Relaxed crystal structures

Mg2Cr2VO2(PO4)3 (P1), relaxed in r2SCAN+U:
{"group": "P1", "cell": {"a": 4.986, "b": 5.477, "c": 8.994, "alpha": 109.52, "beta": 80.22, "gamma": 107.89}, "sites": [["Mg", "1a", 0.571, 0.071, 0.857], ["Mg", "1a", 0.1434, 0.1418, 0.6968], ["Cr", "1a", 0.863, 0.8457, 0.2884], ["Cr", "1a", 0.4458, 0.9259, 0.1357], ["V", "1a", 0.7523, 0.2659, 0.5348], ["P", "1a", 0.085, 0.3089, 0.0977], ["P", "1a", 0.3825, 0.6274, 0.5254], ["P", "1a", 0.9271, 0.6874, 0.8895], ["O", "1a", 0.1485, 0.6143, 0.1908], ["O", "1a", 0.1533, 0.1445, 0.1927], ["O", "1a", 0.2655, 0.2761, 0.9404], ["O", "1a", 0.7633, 0.2118, 0.07], ["O", "1a", 0.4486, 0.9359, 0.631], ["O", "1a", 0.4325, 0.4542, 0.6192], ["O", "1a", 0.5775, 0.5904, 0.3754], ["O", "1a", 0.0715, 0.5498, 0.4974], ["O", "1a", 0.8556, 0.3849, 0.7856], ["O", "1a", 0.8641, 0.8513, 0.7985], ["O", "1a", 0.737, 0.7091, 0.048], ["O", "1a", 0.2427, 0.7768, 0.9232], ["O", "1a", -0.0228, 0.0362, 0.4938], ["O", "1a", 0.6026, 0.0492, 0.3268]]}

MgCrP2O7 (P-1), relaxed in r2SCAN+U:
{"group": "P-1", "cell": {"a": 5.409, "b": 6.434, "c": 7.437, "alpha": 80.86, "beta": 87.15, "gamma": 71.89}, "sites": [["Mg", "2i", 0.1693, 0.3438, 0.3553], ["Cr", "2i", 0.2206, 0.8405, 0.8229], ["P", "2i", 0.2765, 0.8005, 0.3805], ["P", "2i", 0.3172, 0.3139, 0.9094], ["O", "2i", 0.1045, 0.6529, 0.4301], ["O", "2i", 0.1174, 0.0436, 0.3239], ["O", "2i", 0.1463, 0.5436, 0.8258], ["O", "2i", 0.2015, 0.1346, 0.8909], ["O", "2i", 0.3984, 0.3104, 0.1046], ["O", "2i", 0.4111, 0.7249, 0.1952], ["O", "2i", 0.4778, 0.7741, 0.522]]}

BaCrP2O7 (P-1), relaxed in r2SCAN+U:
{"group": "P-1", "cell": {"a": 6.557, "b": 6.636, "c": 7.462, "alpha": 78.42, "beta": 88.29, "gamma": 67.35}, "sites": [["Ba", "2i", 0.2054, 0.3134, 0.3258], ["Cr", "2i", 0.2149, 0.91, 0.844], ["P", "2i", 0.259, 0.7905, 0.3778], ["P", "2i", 0.3564, 0.352, 0.8621], ["O", "2i", 0.1145, 0.9749, 0.2205], ["O", "2i", 0.141, 0.6493, 0.4732], ["O", "2i", 0.2045, 0.59, 0.8738], ["O", "2i", 0.2342, 0.2289, 0.7892], ["O", "2i", 0.3601, 0.8826, 0.5039], ["O", "2i", 0.4766, 0.2252, 0.0473], ["O", "2i", 0.4571, 0.6213, 0.2774]]}

BeCrP2O7 (P21), relaxed in r2SCAN+U:
{"group": "P2_1", "cell": {"a": 7.164, "b": 7.224, "c": 5.119, "beta": 100.45}, "sites": [["Be", "2a", 0.2569, 0.5, 0.0115], ["Cr", "2a", 0.1811, 0.3038, 0.5008], ["P", "2a", 0.8954, 0.3425, 0.9371], ["P", "2a", 0.4005, 0.1407, 0.0639], ["O", "2a", 0.2617, -0.0058, 0.1654], ["O", "2a", 0.9446, 0.3503, 0.2346], ["O", "2a", 0.3631, 0.1606, 0.7677], ["O", "2a", 0.8177, 0.1601, 0.8208], ["O", "2a", 0.0675, 0.4031, 0.8109], ["O", "2a", 0.3467, 0.3195, 0.2036], ["O", "2a", 0.5993, 0.0727, 0.1715]]}
